Relaxed structures from a DFT study of SnCl4 adsorbed on bare Ge(100), with buckled dimers (p(2×2))

They can include metastable forms and reference structures, such as a clean host or a free molecule. Learned potentials proposed many of the starting structures, and made any amorphous part.

A slab (Cl4Ge56H16Sn), relaxed in r2SCAN+rVV10 with the first 32 atoms held:
77
Lattice="11.3135 0 0 0 11.3135 0 0 0 31" pbc="T T F"
H 3.683 0.842 5.007
H 9.322 0.855 5
H 4.815 1.974 5.007
H 10.459 1.992 5
H 0.855 3.665 5
H 6.498 3.683 5.007
H 1.992 4.802 5
H 7.63 4.815 5.007
H 3.665 6.511 5
H 9.34 6.498 5.007
H 4.802 7.649 5
H 10.472 7.63 5.007
H 0.842 9.34 5.007
H 6.511 9.322 5
H 1.974 10.472 5.007
H 7.649 10.459 5
Ge 2.828 0 5.938
Ge 8.485 0 5.938
Ge 0 2.828 5.938
Ge 5.657 2.828 5.938
Ge 2.828 5.657 5.938
Ge 8.485 5.657 5.938
Ge 0 8.485 5.938
Ge 5.657 8.485 5.938
Ge 1.414 1.414 7.353
Ge 7.071 1.414 7.353
Ge 4.243 4.243 7.353
Ge 9.899 4.243 7.353
Ge 1.414 7.071 7.353
Ge 7.071 7.071 7.353
Ge 4.243 9.899 7.353
Ge 9.899 9.899 7.353
Ge 11.295 0.025 8.774
Ge 8.515 2.8 8.774
Ge 2.8 2.851 8.774
Ge 0.025 5.63 8.775
Ge 5.64 5.666 8.754
Ge 2.843 8.47 8.763
Ge 8.474 8.505 8.754
Ge 5.67 11.3 8.764
Ge 4.246 1.425 10.112
Ge 7.074 4.245 10.093
Ge 9.895 7.071 10.093
Ge 1.405 9.892 10.114
Ge 4.215 7.036 10.218
Ge 7.104 9.928 10.22
Ge 9.914 1.418 10.274
Ge 1.405 4.227 10.276
Ge 2.825 0.006 11.494
Ge 5.673 2.826 11.478
Ge 8.531 5.611 11.469
Ge 11.311 8.473 11.481
Ge 5.677 8.464 11.601
Ge 8.489 0.009 11.757
Ge 11.306 2.835 11.804
Ge 2.815 5.659 11.753
Ge 7.146 1.641 13.044
Ge 4.253 4.103 13.033
Ge 1.187 7.003 13.046
Ge 7.141 6.996 12.972
Ge 4.217 9.916 12.97
Ge 10.038 9.884 13.044
Ge 1.468 1.308 13.111
Ge 9.814 4.33 13.114
Ge 5.102 0.647 14.12
Ge 2.168 9.055 14.134
Ge 6.302 4.962 14.159
Ge 9.172 7.835 14.164
Ge 3.263 2.362 14.524
Ge 0.435 10.873 14.59
Ge 8.128 3.258 14.754
Ge 10.885 6.017 14.757
Sn 5.688 8.446 15.319
Cl 5.593 5.832 16.214
Cl 2.985 8.425 16.202
Cl 8.3 8.525 16.224
Cl 5.719 11.16 16.194

A slab (Cl4Ge56H16Sn), relaxed in r2SCAN+rVV10 with the first 32 atoms held:
77
Lattice="11.3135 0 0 0 11.3135 0 0 0 31" pbc="T T F"
H 3.683 0.842 5.007
H 9.322 0.855 5
H 4.815 1.974 5.007
H 10.459 1.992 5
H 0.855 3.665 5
H 6.498 3.683 5.007
H 1.992 4.802 5
H 7.63 4.815 5.007
H 3.665 6.511 5
H 9.34 6.498 5.007
H 4.802 7.649 5
H 10.472 7.63 5.007
H 0.842 9.34 5.007
H 6.511 9.322 5
H 1.974 10.472 5.007
H 7.649 10.459 5
Ge 2.828 0 5.938
Ge 8.485 0 5.938
Ge 0 2.828 5.938
Ge 5.657 2.828 5.938
Ge 2.828 5.657 5.938
Ge 8.485 5.657 5.938
Ge 0 8.485 5.938
Ge 5.657 8.485 5.938
Ge 1.414 1.414 7.353
Ge 7.071 1.414 7.353
Ge 4.243 4.243 7.353
Ge 9.899 4.243 7.353
Ge 1.414 7.071 7.353
Ge 7.071 7.071 7.353
Ge 4.243 9.899 7.353
Ge 9.899 9.899 7.353
Ge 11.299 0.026 8.755
Ge 8.51 2.794 8.761
Ge 2.794 2.859 8.76
Ge 0.015 5.65 8.761
Ge 5.644 5.659 8.761
Ge 2.865 8.453 8.755
Ge 8.448 8.521 8.762
Ge 5.675 11.295 8.765
Ge 4.243 1.434 10.09
Ge 7.096 4.238 10.106
Ge 9.879 7.081 10.086
Ge 1.422 9.892 10.074
Ge 9.907 1.404 10.249
Ge 4.258 7.059 10.239
Ge 1.397 4.244 10.251
Ge 7.058 9.909 10.268
Ge 5.629 2.847 11.495
Ge 8.502 5.654 11.475
Ge 11.31 8.509 11.452
Ge 2.843 11.309 11.467
Ge 8.498 0.002 11.719
Ge 11.254 2.87 11.71
Ge 2.804 5.681 11.68
Ge 5.695 8.428 11.711
Ge 1.412 1.345 12.997
Ge 4.316 4.266 13.031
Ge 7.258 7.052 13.038
Ge 1.351 7.193 12.978
Ge 4.119 9.816 13.025
Ge 7.168 1.615 13.059
Ge 9.731 4.262 13.077
Ge 9.797 9.685 13.073
Ge 5.146 0.545 13.86
Ge 0.615 10.53 13.902
Ge 3.357 2.305 14.145
Ge 10.675 6.285 14.131
Ge 6.346 5.075 14.193
Ge 2.391 8.839 14.558
Ge 8.099 3.261 14.732
Ge 8.864 8.03 14.72
Sn 2.879 6.201 15.973
Cl 0.128 5.702 16.221
Cl 5.739 5.867 16.236
Cl 2.993 2.722 16.276
Cl 2.888 6.762 18.268

A slab (Ge56H16), relaxed in r2SCAN+rVV10 with the first 32 atoms held:
72
Lattice="11.3135 0 0 0 11.3135 0 0 0 27" pbc="T T F"
H 3.683 0.842 5.007
H 9.322 0.855 5
H 4.815 1.974 5.007
H 10.459 1.992 5
H 0.855 3.665 5
H 6.498 3.683 5.007
H 1.992 4.802 5
H 7.63 4.815 5.007
H 3.665 6.511 5
H 9.34 6.498 5.007
H 4.802 7.649 5
H 10.472 7.63 5.007
H 0.842 9.34 5.007
H 6.511 9.322 5
H 1.974 10.472 5.007
H 7.649 10.459 5
Ge 2.828 0 5.938
Ge 8.485 0 5.938
Ge 0 2.828 5.938
Ge 5.657 2.828 5.938
Ge 2.828 5.657 5.938
Ge 8.485 5.657 5.938
Ge 0 8.485 5.938
Ge 5.657 8.485 5.938
Ge 1.414 1.414 7.353
Ge 7.071 1.414 7.353
Ge 4.243 4.243 7.353
Ge 9.899 4.243 7.353
Ge 1.414 7.071 7.353
Ge 7.071 7.071 7.353
Ge 4.243 9.899 7.353
Ge 9.899 9.899 7.353
Ge 11.284 0.032 8.762
Ge 8.521 2.796 8.762
Ge 2.793 2.861 8.762
Ge 0.029 5.625 8.763
Ge 5.637 5.67 8.759
Ge 2.845 8.462 8.758
Ge 8.469 8.508 8.76
Ge 5.676 11.301 8.759
Ge 4.233 1.421 10.086
Ge 7.082 4.237 10.084
Ge 9.902 7.063 10.086
Ge 1.411 9.907 10.084
Ge 4.226 7.052 10.243
Ge 7.087 9.918 10.244
Ge 9.92 1.432 10.281
Ge 1.394 4.225 10.281
Ge 2.779 0.049 11.466
Ge 5.659 2.829 11.476
Ge 8.533 5.607 11.469
Ge 0.001 8.486 11.476
Ge 8.49 0.004 11.722
Ge 2.825 5.653 11.722
Ge 5.657 8.485 11.651
Ge 0 2.829 11.793
Ge 7.112 7.03 13.028
Ge 4.199 9.94 13.025
Ge 1.495 1.334 13.104
Ge 7.124 1.576 13.071
Ge 4.193 4.083 13.071
Ge 9.819 4.323 13.105
Ge 1.253 7.018 13.072
Ge 10.06 9.95 13.072
Ge 4.943 0.795 13.845
Ge 2.031 9.199 13.848
Ge 6.372 4.862 13.853
Ge 9.281 7.77 13.851
Ge 3.195 2.392 14.646
Ge 10.878 6.021 14.65
Ge 0.435 10.95 14.649
Ge 8.123 3.263 14.65
